Relaxed structures from a DFT study of B on Al's site in GaAl7N8 (Cm)

They can include metastable forms and reference structures, such as a clean host or a free molecule. Learned potentials proposed many of the starting structures, and made any amorphous part.

A periodic cell (Al27BGa4N32), relaxed in r2SCAN:
64
Lattice="-5.0094 -6.2314 -5.3961 5.0094 -6.2314 5.3961 -5.0098 -6.2314 5.3975" pbc="T T T"
Al -4.946 -7.775 -2.68
Al -7.517 -9.351 -1.807
N -4.388 -9.354 -1.831
Al -2.496 -9.3 -1.782
N -4.207 -6.231 -1.799
B -2.54 -6.232 -1.796
Al -2.496 -3.161 -1.782
N -2.03 -6.231 -0.214
Al -5.002 -12.461 0.008
N -1.968 -12.462 0.007
N -6.978 -9.375 0.024
Ga -5.021 -9.355 0.008
N -1.9 -9.353 0.009
Al -4.945 -6.23 -0.015
Ga -0.049 -6.23 -0.049
N -1.901 -3.107 0.009
Al -2.509 -7.78 0.848
Al -2.509 -4.681 0.848
Al -7.519 -10.951 0.946
N -4.41 -10.937 0.95
Al -2.501 -10.9 0.927
N 0.614 -10.876 0.92
N -4.395 -7.763 0.919
N 0.602 -7.802 0.907
N 0.602 -4.658 0.907
N 0.613 -1.584 0.921
Al -5.045 -13.976 2.732
N -1.854 -14.015 2.721
Al -5.045 -10.946 2.732
N -1.853 -10.907 2.721
Al 0.065 -10.917 2.715
Al -5.009 -7.795 2.697
N -1.904 -7.779 2.665
Al 0.003 -7.786 2.693
N -1.904 -4.682 2.665
Al 0.003 -4.674 2.693
N -6.983 -13.837 2.813
N -6.981 -11.084 2.81
N -4.428 -15.56 3.59
N -4.346 -12.461 3.563
Al -2.47 -12.461 3.605
N -4.428 -9.362 3.591
Al -2.507 -9.341 3.59
N 0.622 -9.338 3.565
N -4.396 -6.23 3.554
Al -2.494 -6.231 3.586
N 0.591 -6.23 3.599
Al 2.497 -6.23 3.594
Al -5.002 -15.579 5.401
N -1.86 -12.461 5.396
Al -5.002 -9.343 5.401
N -1.969 -9.316 5.421
Ga -0.011 -9.337 5.404
N -1.9 -6.231 5.39
Ga 4.996 -6.231 5.394
Al -2.501 -14.016 6.297
Al -2.502 -10.907 6.297
N 0.615 -10.929 6.314
N 0.599 -7.755 6.346
Al 2.508 -7.792 6.323
Al -2.511 -7.741 6.343
N -1.904 -14.045 8.099
N -1.904 -10.877 8.099
Al 0.001 -10.896 8.093

A periodic cell (Al27BGa4N32, charge +2), relaxed in r2SCAN:
64
Lattice="-5.0094 -6.2314 -5.3961 5.0094 -6.2314 5.3961 -5.0098 -6.2314 5.3975" pbc="T T T"
Al -4.946 -7.775 -2.669
N -4.39 -9.362 -1.823
N -4.231 -6.235 -1.744
Al -2.598 -9.606 -1.623
B -2.649 -6.232 -1.644
N -2.056 -6.235 -0.178
N -1.97 -12.466 0.009
N -6.995 -9.392 0.044
Ga -5.047 -9.36 0.042
N -1.897 -9.366 0.033
Al -4.976 -6.234 0.033
Ga -0.053 -6.234 -0.036
N -1.897 -3.104 0.032
Al -7.539 -11.017 0.849
N -4.398 -10.952 0.94
N 0.616 -10.887 0.933
N -4.409 -7.777 0.928
Al -2.533 -7.793 0.864
N 0.586 -7.808 0.912
Al -2.533 -4.677 0.864
N 0.586 -4.661 0.913
N 0.617 -1.583 0.934
Al -2.491 -10.928 0.973
N -6.868 -13.29 2.639
N -6.869 -11.63 2.641
N -1.841 -14.021 2.749
Al -4.955 -13.92 2.726
Al -4.954 -11.008 2.727
N -1.841 -10.91 2.749
Al 0.063 -10.926 2.727
Al -5.001 -7.807 2.702
N -1.924 -7.798 2.658
Al -0.03 -7.78 2.678
N -1.924 -4.671 2.658
Al -0.031 -4.691 2.679
Al -2.513 -6.234 3.534
Al -2.522 -15.585 3.597
N -4.465 -15.538 3.587
N -4.277 -12.465 3.614
Al -2.427 -12.466 3.649
N -4.462 -9.393 3.589
Al -2.52 -9.347 3.599
N 0.62 -9.34 3.572
N -4.411 -6.234 3.553
N 0.599 -6.235 3.58
Al 2.491 -6.237 3.596
Al 2.416 -9.108 3.768
N -1.888 -6.233 5.285
Al -4.994 -15.581 5.41
N -1.865 -12.466 5.437
Al -4.994 -9.351 5.411
N -1.985 -9.306 5.443
Ga -0.037 -9.339 5.436
Al 0.011 -6.234 5.375
Ga 4.988 -6.235 5.391
Al -2.529 -7.681 6.246
Al -2.526 -14.022 6.296
Al -2.526 -10.91 6.297
N 0.6 -10.922 6.324
N 0.611 -7.748 6.335
Al 2.517 -7.774 6.368
N -1.902 -14.035 8.096
N -1.902 -10.901 8.096
Al 0.008 -10.893 8.098

A periodic cell (Al27BGa4N32, charge -2), relaxed in r2SCAN:
64
Lattice="-5.0094 -6.2314 -5.3961 5.0094 -6.2314 5.3961 -5.0098 -6.2314 5.3975" pbc="T T T"
Al -4.979 -7.797 -2.707
N -4.399 -9.379 -1.851
N -4.298 -6.231 -1.897
B -2.641 -6.224 -1.875
Al -2.508 -9.301 -1.797
Al -2.508 -3.159 -1.796
N -2.256 -6.228 -0.413
Al -4.996 -12.462 0.012
N -1.972 -12.46 0.017
N -6.924 -9.381 0.018
Ga -4.982 -9.37 -0.002
N -1.894 -9.338 0.009
Al -4.871 -6.23 -0.046
N -1.894 -3.12 0.01
Ga -0.19 -6.232 0.301
Al -2.437 -7.693 0.843
Al -2.443 -4.765 0.84
Al -7.522 -10.936 0.922
Al -2.507 -10.889 0.938
N 0.605 -10.891 0.897
N 0.754 -7.956 0.92
N -4.368 -7.772 0.913
N 0.749 -4.507 0.919
N 0.605 -1.569 0.897
N -4.407 -10.953 0.979
Al -0.04 -7.715 2.604
Al -0.039 -4.744 2.606
N -1.883 -14.006 2.728
N -1.88 -10.918 2.729
Al 0.033 -10.894 2.691
Al -4.973 -7.801 2.688
N -1.957 -7.828 2.727
N -1.956 -4.633 2.723
N -7.014 -13.853 2.76
Al -5.071 -13.948 2.78
N -7.012 -11.067 2.757
Al -5.069 -10.976 2.781
N 0.611 -9.311 3.545
N -4.437 -15.553 3.589
Al -2.52 -15.559 3.614
N -4.436 -9.371 3.589
Al -2.519 -9.366 3.616
N -4.384 -6.231 3.55
Al -2.482 -6.23 3.582
N 0.617 -6.23 3.621
Al 2.511 -6.232 3.595
N -4.403 -12.463 3.684
Al -2.518 -12.462 3.654
Al -4.987 -15.587 5.394
N -1.806 -12.461 5.409
Al -4.988 -9.336 5.393
N -1.916 -9.311 5.416
Ga 0.026 -9.322 5.393
N -1.896 -6.231 5.39
Ga 4.99 -6.23 5.381
Al -2.429 -14.035 6.304
Al -2.431 -10.888 6.305
N 0.638 -10.919 6.311
Al -2.512 -7.756 6.32
Al 2.502 -7.801 6.332
N 0.602 -7.74 6.376
N -1.861 -14.041 8.119
N -1.863 -10.884 8.12
Al 0.035 -10.891 8.086

A periodic cell (Al27BGa4N32, charge -1, atomic moments summing to 0.5 μB), relaxed in r2SCAN:
64
Lattice="-5.0094 -6.2314 -5.3961 5.0094 -6.2314 5.3961 -5.0098 -6.2314 5.3975" pbc="T T T"
Al -4.963 -7.788 -2.691
N -4.398 -9.382 -1.853
Al -2.506 -9.304 -1.789
N -4.251 -6.23 -1.841
B -2.585 -6.23 -1.831
Al -2.505 -3.156 -1.788
N -2.135 -6.23 -0.317
Al -4.996 -12.461 0.014
N -1.969 -12.462 0.013
N -6.945 -9.383 0.02
Ga -4.997 -9.367 -0.004
N -1.901 -9.35 0.01
Al -4.919 -6.23 -0.029
N -1.899 -3.11 0.01
Ga -0.12 -6.231 0.132
Al -2.475 -7.743 0.847
Al -2.475 -4.717 0.846
Al -7.52 -10.946 0.935
Al -2.505 -10.898 0.934
N 0.611 -10.887 0.913
N 0.686 -7.889 0.902
N -4.379 -7.768 0.91
N 0.686 -4.572 0.902
N 0.611 -1.574 0.913
N -4.41 -10.945 0.973
Al -0.022 -7.734 2.636
Al -0.023 -4.727 2.635
N -1.87 -14.006 2.728
N -1.87 -10.917 2.728
Al 0.047 -10.903 2.706
Al -4.99 -7.798 2.689
N -1.937 -7.81 2.693
N -1.937 -4.65 2.693
Al -5.058 -13.959 2.763
N -6.998 -13.85 2.786
N -6.998 -11.074 2.787
Al -5.058 -10.964 2.764
N 0.612 -9.31 3.543
N -4.438 -15.558 3.589
Al -2.518 -15.567 3.604
Al -2.502 -12.462 3.634
N -4.436 -9.365 3.589
Al -2.517 -9.357 3.605
N -4.389 -6.23 3.55
Al -2.486 -6.23 3.577
N 0.61 -6.23 3.619
Al 2.507 -6.23 3.595
N -4.386 -12.462 3.654
Al -4.995 -15.591 5.398
N -1.835 -12.462 5.404
Al -4.994 -9.332 5.397
N -1.934 -9.308 5.417
Ga 0.014 -9.324 5.392
N -1.896 -6.23 5.386
Ga 4.995 -6.23 5.388
Al -2.461 -14.032 6.298
Al -2.46 -10.891 6.298
N 0.631 -10.924 6.307
Al 2.505 -7.795 6.33
Al -2.511 -7.746 6.331
N 0.6 -7.746 6.37
N -1.882 -14.043 8.108
N -1.882 -10.88 8.108
Al 0.019 -10.894 8.085

A periodic cell (Al27BGa4N32), relaxed in r2SCAN:
64
Lattice="-5.0094 -6.2314 -5.3961 5.0094 -6.2314 5.3961 -5.0098 -6.2314 5.3975" pbc="T T T"
Al -5.014 -7.803 -2.683
Al -2.518 -6.217 -1.867
Al -2.492 -3.129 -1.86
Al -7.527 -9.393 -1.758
N -4.394 -9.351 -1.809
Al -2.485 -9.347 -1.777
N -4.417 -6.238 -1.806
N -1.914 -12.459 0.019
Ga -9.967 -12.438 0.023
Al -5.047 -12.421 0.031
Ga -5.064 -9.382 0.028
N -1.853 -9.354 0.024
Al -5.007 -6.241 -0.004
N -1.966 -6.218 -0.043
N -1.909 -3.13 -0.035
N -6.988 -12.276 0.115
N -7.042 -9.533 0.115
B -7.544 -10.899 0.907
N -4.357 -10.934 0.923
Al -2.484 -10.901 0.912
N 0.833 -10.875 0.924
N -4.402 -7.772 0.915
Al -2.494 -7.785 0.901
N 0.611 -7.812 0.93
Al -2.509 -4.671 0.895
N 0.616 -4.642 0.923
N 0.607 -1.598 0.93
N -6.981 -10.906 2.484
N -1.911 -14.057 2.73
N -6.905 -14.026 2.707
Al -5.004 -14.022 2.703
Al -5.049 -10.904 2.653
N -1.851 -10.9 2.695
Al 0.065 -10.904 2.68
Al -5.003 -7.784 2.703
N -1.911 -7.761 2.727
Al -0.005 -7.777 2.712
N -1.896 -4.67 2.691
Al 0.006 -4.671 2.705
N -4.397 -12.444 3.54
N -4.416 -15.582 3.599
Al -2.487 -12.461 3.587
N -4.431 -9.363 3.583
Al -2.512 -9.348 3.585
N 0.625 -9.338 3.55
N -4.386 -6.228 3.561
Al -2.496 -6.187 3.643
N 0.579 -6.226 3.625
Al 2.498 -6.231 3.614
Al -4.942 -15.597 5.417
Ga -5.015 -12.459 5.385
N -1.912 -12.496 5.399
Al -5.006 -9.351 5.391
N -1.968 -9.313 5.396
Ga -0.006 -9.337 5.387
Al -2.507 -14.068 6.321
Al -2.499 -10.907 6.303
N 0.601 -10.937 6.314
Al 2.513 -7.801 6.299
Al -2.511 -7.733 6.319
N 0.605 -7.74 6.311
N -1.896 -14.007 8.104
N -1.908 -10.908 8.106
Al -0.006 -10.907 8.099

A periodic cell (Al27BGa4N32, charge +2), relaxed in r2SCAN:
64
Lattice="-5.0094 -6.2314 -5.3961 5.0094 -6.2314 5.3961 -5.0098 -6.2314 5.3975" pbc="T T T"
Al -5.026 -7.789 -2.693
Al -2.434 -9.361 -1.839
N -4.369 -9.344 -1.849
Al -2.516 -6.256 -1.836
N -4.415 -6.225 -1.828
Al -2.473 -3.141 -1.839
N -1.879 -12.456 0.027
Al -5.008 -12.443 0.026
Ga -4.567 -9.346 0.001
N -1.927 -9.347 0.021
N -1.964 -6.205 -0.033
N -1.894 -3.134 -0.025
N -6.945 -12.333 0.155
N -7.665 -9.804 0.276
N -4.35 -10.94 0.931
Al -2.445 -10.932 0.937
N 0.519 -7.761 0.935
N -4.376 -7.744 0.923
Al -2.442 -7.734 0.944
Al -2.514 -4.667 0.897
N 0.616 -4.621 0.928
N 0.614 -1.558 0.925
B -7.365 -11.099 1.02
N -6.943 -10.971 2.52
N -6.9 -14.028 2.703
Al -5.009 -13.994 2.672
Al -5.016 -10.91 2.681
N -1.818 -10.911 2.696
Al 0.091 -10.855 2.731
Al -5.004 -7.794 2.702
Al -0.014 -7.762 2.739
N -1.902 -4.678 2.715
Al -0.001 -4.675 2.701
N -1.919 -14.098 2.766
N -1.904 -7.766 2.759
N -4.381 -12.445 3.542
N -4.369 -6.224 3.535
Al -2.637 -15.673 3.587
N -4.499 -15.568 3.556
Al -2.482 -12.488 3.6
N -4.422 -9.362 3.579
Al -2.504 -9.353 3.598
N 0.652 -9.315 3.56
N 0.588 -6.213 3.631
Al 2.503 -6.242 3.612
Al -2.485 -6.197 3.654
Al -5.034 -15.481 5.349
Ga -4.935 -6.23 5.342
N -1.925 -12.56 5.413
Al -0.01 -12.466 5.381
Ga -5.025 -12.406 5.374
Al -4.998 -9.34 5.39
N -1.957 -9.344 5.401
Ga 0.002 -9.337 5.396
N -4.088 -16.935 6.217
Al -2.507 -10.932 6.299
N 0.598 -10.942 6.299
Al -2.503 -7.782 6.331
Al 2.527 -7.819 6.309
N 0.629 -7.74 6.302
Al -2.63 -14.053 6.389
N -1.893 -14.033 8.1
N -1.909 -10.939 8.094
Al -0.024 -10.92 8.065

A periodic cell (Al27BGa4N32, charge -2), relaxed in r2SCAN:
64
Lattice="-5.0094 -6.2314 -5.3961 5.0094 -6.2314 5.3961 -5.0098 -6.2314 5.3975" pbc="T T T"
Al -5.018 -7.764 -2.723
N -4.4 -9.332 -1.857
Al -2.499 -6.189 -1.87
Al -2.489 -3.132 -1.866
Al -2.502 -9.327 -1.798
N -4.407 -6.217 -1.813
Al -7.517 -9.383 -1.744
Al -4.907 -12.427 0.021
Ga -4.96 -9.372 0.023
N -1.924 -9.278 -0.014
N -1.966 -6.202 -0.037
N -1.921 -3.155 -0.031
N -6.866 -12.271 0.105
Ga -0.089 -12.208 0.11
N -6.901 -9.479 0.082
Al 0.03 -9.511 0.051
Al -2.303 -10.968 0.849
N -4.267 -10.91 0.925
Al -2.513 -7.763 0.898
N 0.596 -7.841 0.899
N -4.406 -7.731 0.929
Al -2.529 -4.674 0.897
N 0.599 -4.619 0.9
N 0.589 -1.522 0.897
B -7.376 -10.818 0.952
N -6.845 -10.889 2.545
Al 0.055 -10.92 2.559
N -1.918 -14.05 2.716
N -6.921 -14.004 2.699
Al -5.026 -14.038 2.727
Al -4.955 -10.893 2.651
N -1.892 -10.885 2.748
Al -5.009 -7.751 2.723
N -1.922 -7.755 2.723
Al -0.023 -7.798 2.68
N -1.917 -4.657 2.686
Al -0.023 -4.653 2.679
N -4.388 -12.461 3.549
N 0.615 -9.352 3.546
Al 2.427 -6.264 3.55
N 0.523 -6.222 3.538
N -4.41 -15.589 3.617
Al -2.489 -12.456 3.584
N -4.428 -9.329 3.589
Al -2.525 -9.332 3.589
N -4.387 -6.216 3.601
Al -2.491 -6.173 3.68
N 2.75 -6.384 5.315
Ga -5.016 -12.47 5.387
N -1.92 -12.486 5.4
Al -0.006 -12.459 5.38
Ga -0.041 -9.353 5.372
Al -5.016 -9.296 5.386
N -1.994 -9.293 5.403
Al -2.511 -14.088 6.294
Al -2.518 -10.889 6.293
N 0.58 -10.938 6.321
Al 2.434 -7.858 6.291
N 0.541 -7.805 6.348
Al -2.516 -7.669 6.3
N -3.848 -16.974 6.404
N -1.903 -14.022 8.066
N -1.924 -10.908 8.094
Al -0.014 -10.915 8.133

A periodic cell (Al27BGa4N32, charge -1, atomic moments summing to 0.5 μB), relaxed in r2SCAN:
64
Lattice="-5.0094 -6.2314 -5.3961 5.0094 -6.2314 5.3961 -5.0098 -6.2314 5.3975" pbc="T T T"
Al -5.016 -7.774 -2.711
Al -2.506 -6.201 -1.869
Al -2.489 -3.125 -1.865
Al -7.519 -9.383 -1.758
N -4.396 -9.334 -1.839
Al -2.492 -9.333 -1.792
N -4.408 -6.221 -1.81
Al -4.995 -12.415 0.024
Ga -5.003 -9.373 0.02
N -1.886 -9.311 0.004
Al -5.008 -6.23 -0.011
N -1.963 -6.207 -0.041
N -1.915 -3.144 -0.036
N -6.926 -12.272 0.104
Ga -0.035 -12.31 0.07
N -6.962 -9.497 0.093
B -7.449 -10.852 0.928
N -4.298 -10.922 0.916
Al -2.388 -10.934 0.877
Al -2.504 -7.769 0.9
N 0.605 -7.823 0.909
N -4.404 -7.748 0.923
Al -2.52 -4.67 0.896
N 0.606 -4.625 0.909
N 0.597 -1.549 0.905
N -6.903 -10.893 2.516
Al -4.993 -10.894 2.646
Al 0.06 -10.909 2.619
N -6.912 -14.011 2.699
Al -5.014 -14.023 2.709
N -1.915 -14.047 2.718
N -1.873 -10.886 2.719
Al -5.006 -7.761 2.714
N -1.914 -7.754 2.724
Al -0.012 -7.786 2.693
N -1.907 -4.661 2.687
Al -0.008 -4.657 2.69
N -4.391 -12.449 3.543
N 0.621 -9.344 3.547
N -4.409 -15.576 3.603
Al -2.487 -12.454 3.585
N -4.429 -9.342 3.583
Al -2.518 -9.334 3.588
N -4.388 -6.218 3.585
N 0.55 -6.221 3.584
Al 2.46 -6.248 3.575
Al -2.499 -6.177 3.656
Al -4.958 -15.658 5.425
Ga -5.013 -12.459 5.385
N -1.912 -12.485 5.397
Al -5.01 -9.316 5.386
N -1.978 -9.298 5.399
Ga -0.022 -9.342 5.378
N 2.942 -6.321 5.352
Al -2.507 -14.071 6.303
Al -2.509 -10.894 6.295
N 0.589 -10.933 6.32
N 0.57 -7.763 6.321
Al 2.469 -7.832 6.29
Al -2.519 -7.699 6.307
N -3.989 -17.023 6.364
N -1.898 -14.013 8.078
N -1.919 -10.905 8.096
Al -0.012 -10.907 8.121

A periodic cell (Al27BGa4N32), relaxed in r2SCAN:
64
Lattice="-5.0094 -6.2314 -5.3961 5.0094 -6.2314 5.3961 -5.0098 -6.2314 5.3975" pbc="T T T"
Al -5.015 -7.729 -2.715
N -4.495 -6.035 -1.915
N -4.397 -9.304 -1.84
Al -2.493 -9.326 -1.795
Al -2.558 -6.182 -1.835
Al -5.006 -12.452 0.009
N -1.959 -12.457 0.001
N -6.927 -12.435 0.015
N -6.99 -9.354 0.013
Ga -5.021 -9.341 0.008
N -1.904 -9.33 0.006
N -1.976 -6.217 -0.032
N -1.919 -3.109 -0.029
Ga -0.007 -12.428 0.055
Al -0.003 -9.351 0.059
N -4.351 -10.927 0.925
Al -2.442 -10.891 0.924
Al -2.513 -7.772 0.893
N 0.614 -7.8 0.914
N -4.413 -7.716 0.894
Al -2.501 -4.659 0.9
N 0.601 -4.63 0.912
N 0.615 -1.587 0.912
Al -7.556 -10.9 0.951
N 0.537 -10.862 1.14
N -6.92 -13.989 2.707
Al -5.004 -14.015 2.704
N -1.904 -14.022 2.692
N -6.873 -10.9 2.697
Al -4.992 -10.896 2.692
N -1.682 -10.89 2.696
B -0.027 -10.885 2.69
Al -5.006 -7.772 2.701
N -1.906 -7.775 2.691
Al -0.008 -7.831 2.683
N -1.9 -4.659 2.699
Al 0.002 -4.661 2.7
N 0.543 -9.525 3.439
N -4.339 -12.446 3.534
N -4.428 -15.581 3.633
Al -2.517 -15.571 3.598
Al -2.427 -12.433 3.576
Al -2.456 -9.355 3.573
Al 2.477 -9.378 3.563
N -4.375 -9.343 3.573
N 0.581 -6.255 3.595
N -4.397 -6.209 3.591
Al -2.493 -6.217 3.601
Al 2.492 -6.229 3.596
Ga -0.008 -9.377 5.341
Ga -5.016 -12.452 5.369
N -1.904 -12.447 5.396
Al -0.003 -12.407 5.352
Al -5.006 -9.335 5.373
N -1.96 -9.339 5.39
Al -2.502 -14.002 6.298
Al -2.512 -10.896 6.299
N 0.614 -10.924 6.327
Al -2.5 -7.777 6.298
N 0.6 -7.778 6.293
Al 2.5 -7.793 6.29
N -1.915 -14.024 8.104
N -1.916 -10.897 8.1
Al -0.009 -10.895 8.106

A periodic cell (Al27BGa4N32, charge +2), relaxed in r2SCAN:
64
Lattice="-5.0094 -6.2314 -5.3961 5.0094 -6.2314 5.3961 -5.0098 -6.2314 5.3975" pbc="T T T"
Al -5.036 -7.773 -2.691
N -4.511 -6.084 -1.894
Al -2.445 -3.181 -1.88
Al -7.525 -9.369 -1.781
Al -2.497 -9.352 -1.783
N -4.392 -9.331 -1.836
Al -2.548 -6.203 -1.822
Al -5.027 -12.45 0.011
N -6.963 -12.43 0.037
N -6.976 -9.354 0.023
Ga -5.008 -9.355 0.001
N -1.892 -9.351 0.023
N -1.987 -6.226 -0.023
N -1.954 -3.121 -0.044
Al -0.016 -9.258 0.073
N -4.344 -10.944 0.918
Al -2.445 -10.902 0.932
Al -2.513 -7.783 0.895
N -4.402 -7.736 0.886
N 0.625 -7.723 0.87
Al -2.497 -4.679 0.909
N 0.592 -4.628 0.923
N 0.603 -1.607 0.926
Al -7.468 -10.87 1.002
N 0.647 -10.491 1.507
Al -0.023 -7.799 2.595
N -1.913 -14.055 2.7
N -6.926 -14.015 2.718
N -6.807 -10.948 2.723
Al -4.95 -10.927 2.694
N -1.707 -10.947 2.723
Al -4.999 -7.823 2.659
N -1.897 -7.803 2.698
N -1.906 -4.681 2.705
Al -0.008 -4.675 2.707
Al -5.016 -14.014 2.765
B -0.125 -11.041 2.775
N 0.653 -9.652 2.947
N -4.33 -12.462 3.546
Al -2.445 -12.484 3.603
N -4.367 -9.36 3.581
Al -2.454 -9.373 3.574
N 0.568 -6.294 3.602
Al 2.468 -6.253 3.576
N -4.379 -6.247 3.565
Al -2.47 -6.236 3.605
N -4.432 -15.61 3.662
Ga -5.113 -6.481 5.27
Ga -5.034 -12.419 5.352
N -1.894 -12.449 5.403
Al -0.012 -12.436 5.367
Al -5.024 -9.383 5.366
N -1.959 -9.345 5.397
N 3.052 -6.241 5.401
Ga -0.106 -9.368 5.664
Al -2.499 -13.995 6.287
Al -2.535 -10.932 6.311
N 0.612 -10.943 6.342
Al -2.514 -7.768 6.323
N 0.594 -7.763 6.327
Al 2.489 -7.821 6.315
N -1.902 -14.037 8.096
N -1.919 -10.921 8.106
Al -0.024 -10.919 8.145

A periodic cell (Al27BGa4N32, charge -2), relaxed in r2SCAN:
64
Lattice="-5.0094 -6.2314 -5.3961 5.0094 -6.2314 5.3961 -5.0098 -6.2314 5.3975" pbc="T T T"
Al -4.988 -7.813 -2.67
N -4.403 -9.417 -1.854
Al -2.51 -9.338 -1.831
Al -2.565 -6.248 -1.8
Al -2.534 -3.164 -1.819
N -4.36 -6.447 -1.684
N -1.985 -9.313 -0.05
N -1.974 -12.455 0.005
N -6.922 -12.442 0.017
N -6.962 -9.351 0.024
Ga -5.004 -9.349 -0.006
Al -4.965 -6.242 -0.002
N -1.919 -6.217 -0.001
N -1.909 -3.113 -0.007
Ga -0.013 -12.423 0.105
Al -0.073 -9.285 0.216
N 0.707 -7.681 0.848
N -4.389 -10.954 0.907
Al -2.495 -10.865 0.888
Al -2.53 -7.774 0.903
Al -2.499 -4.671 0.91
N 0.621 -4.619 0.915
N 0.619 -1.606 0.928
Al -7.555 -10.906 0.963
N -4.421 -7.772 0.978
N 0.581 -10.866 1.067
B -0.267 -10.126 2.256
Al -0.077 -7.95 2.549
N -1.745 -10.798 2.634
N -6.873 -14.019 2.684
Al -4.972 -14.022 2.711
N -1.893 -14.035 2.693
N -6.877 -10.931 2.718
Al -4.995 -10.907 2.685
Al -5.009 -7.779 2.747
N -1.982 -7.719 2.713
N -1.915 -4.653 2.713
Al -0.01 -4.725 2.692
N -4.284 -12.43 3.501
N 0.596 -9.47 3.492
Al -2.538 -15.563 3.625
Al -2.325 -12.398 3.552
N -4.405 -9.355 3.602
Al -2.492 -9.317 3.562
N 0.559 -6.306 3.56
Al 2.464 -6.255 3.586
N -4.421 -6.207 3.629
Al -2.523 -6.195 3.622
N -4.441 -15.567 3.672
Ga -4.969 -12.414 5.328
Ga 0.006 -9.411 5.331
N -1.854 -12.427 5.391
Al -5.005 -9.34 5.398
N -1.952 -9.339 5.378
Al 0.001 -6.257 5.37
Al -2.46 -13.979 6.287
Al -2.493 -10.899 6.291
Al -2.493 -7.779 6.302
N 0.609 -7.795 6.291
Al 2.501 -7.795 6.3
N 0.623 -10.948 6.365
N -1.9 -14.036 8.111
N -1.914 -10.919 8.093
Al -0.01 -10.884 8.147

A periodic cell (Al27BGa4N32, charge -1, atomic moments summing to 0.5 μB), relaxed in r2SCAN:
64
Lattice="-5.0094 -6.2314 -5.3961 5.0094 -6.2314 5.3961 -5.0098 -6.2314 5.3975" pbc="T T T"
Al -4.987 -7.803 -2.669
N -4.394 -9.402 -1.84
Al -2.501 -9.336 -1.82
Al -2.567 -6.248 -1.8
Al -2.538 -3.162 -1.829
N -4.377 -6.404 -1.704
N -1.969 -12.452 0.007
N -6.931 -12.437 0.021
N -6.977 -9.352 0.02
Ga -5.012 -9.347 0.003
N -1.94 -9.315 -0.027
Al -4.977 -6.247 -0.007
N -1.927 -6.22 -0.003
N -1.919 -3.115 -0.02
Ga -0.016 -12.428 0.099
Al -0.036 -9.297 0.077
N -4.381 -10.946 0.92
Al -2.489 -10.869 0.888
Al -2.523 -7.77 0.902
N 0.648 -7.746 0.882
Al -2.499 -4.671 0.904
N 0.617 -4.627 0.918
N 0.617 -1.6 0.929
Al -7.56 -10.899 0.965
N -4.414 -7.77 0.976
N 0.541 -10.816 1.076
B -0.233 -10.297 2.352
N -1.717 -10.798 2.639
Al -0.042 -7.838 2.626
N -6.874 -14.019 2.689
Al -4.974 -14.014 2.694
N -1.891 -14.032 2.685
N -6.888 -10.929 2.716
Al -5.001 -10.906 2.694
Al -5.017 -7.781 2.745
N -1.938 -7.74 2.705
N -1.909 -4.658 2.707
Al -0.006 -4.702 2.695
N 0.554 -9.455 3.437
N -4.289 -12.435 3.513
N -4.424 -15.571 3.638
Al -2.518 -15.564 3.608
Al -2.336 -12.411 3.56
N -4.399 -9.354 3.601
Al -2.493 -9.316 3.574
N 0.574 -6.277 3.581
N -4.412 -6.207 3.624
Al -2.513 -6.202 3.617
Al 2.483 -6.241 3.593
Ga -4.982 -12.429 5.342
Ga -0.005 -9.409 5.328
N -1.878 -12.442 5.399
Al -5.01 -9.341 5.396
N -1.955 -9.343 5.38
Al -0.003 -6.241 5.389
Al -2.486 -13.993 6.294
Al -2.498 -10.902 6.296
N 0.619 -10.946 6.341
Al -2.495 -7.782 6.305
N 0.607 -7.794 6.277
Al 2.501 -7.797 6.293
N -1.915 -14.034 8.111
N -1.906 -10.913 8.097
Al -0.005 -10.894 8.122

A periodic cell (Al27BGa4N32, charge +2), relaxed in r2SCAN:
64
Lattice="-5.0094 -6.2314 -5.3961 5.0094 -6.2314 5.3961 -5.0098 -6.2314 5.3975" pbc="T T T"
Al -4.998 -7.787 -2.716
N -4.416 -6.095 -1.956
N -4.374 -9.346 -1.838
Al -2.469 -9.34 -1.792
Al -2.474 -6.206 -1.821
Al -1.774 -3.099 -1.788
N -1.949 -12.451 0.029
N -6.897 -12.444 0.022
N -6.969 -9.354 0.021
Ga -5.007 -9.354 -0.005
N -1.865 -9.321 0.012
N -1.952 -6.21 -0.024
N -1.855 -3.108 0.036
Ga -0.005 -0.026 0.022
Al 0.03 -9.376 0.052
Al 0.069 -3.13 0.102
N -4.396 -7.723 0.846
Al -7.483 -10.909 0.933
N -4.315 -10.949 0.916
Al -2.417 -10.852 0.895
Al -2.517 -7.764 0.868
N 0.62 -7.847 0.943
Al -2.494 -4.659 0.908
N 0.613 -4.691 0.941
N 0.635 -1.583 0.933
N 0.61 -10.95 1.106
B 0.277 -11.114 2.574
Al -0.163 -7.861 2.628
Al -4.943 -7.675 2.637
N -6.88 -14 2.725
Al -4.975 -14.048 2.702
N -1.881 -13.989 2.704
Al -4.936 -10.97 2.658
N -6.835 -10.912 2.696
N -2.027 -7.729 2.696
Al 0.005 -4.709 2.718
N -1.889 -4.641 2.702
N -1.754 -10.692 2.816
N -0.286 -9.883 3.237
N -4.297 -12.464 3.538
N -4.399 -15.591 3.637
Al -2.495 -15.56 3.604
Al -2.4 -12.442 3.64
N -4.553 -9.327 3.592
N 0.567 -6.351 3.583
N -4.38 -6.18 3.594
Al -2.494 -6.163 3.62
Al 2.486 -6.245 3.61
Al -2.616 -9.226 3.657
Al 0.013 -12.414 5.338
Ga -4.999 -12.484 5.383
N -1.878 -12.452 5.421
Ga -0.15 -9.444 5.373
N -2.071 -9.328 5.443
Al 0.021 -6.266 5.393
Al -2.493 -14.017 6.317
Al -2.521 -10.925 6.341
N 0.614 -10.929 6.302
N 0.594 -7.845 6.256
Al 2.5 -7.795 6.301
Al -2.494 -7.75 6.344
N -1.851 -13.986 8.093
N -1.906 -10.914 8.121
Al -0.005 -10.884 8.108
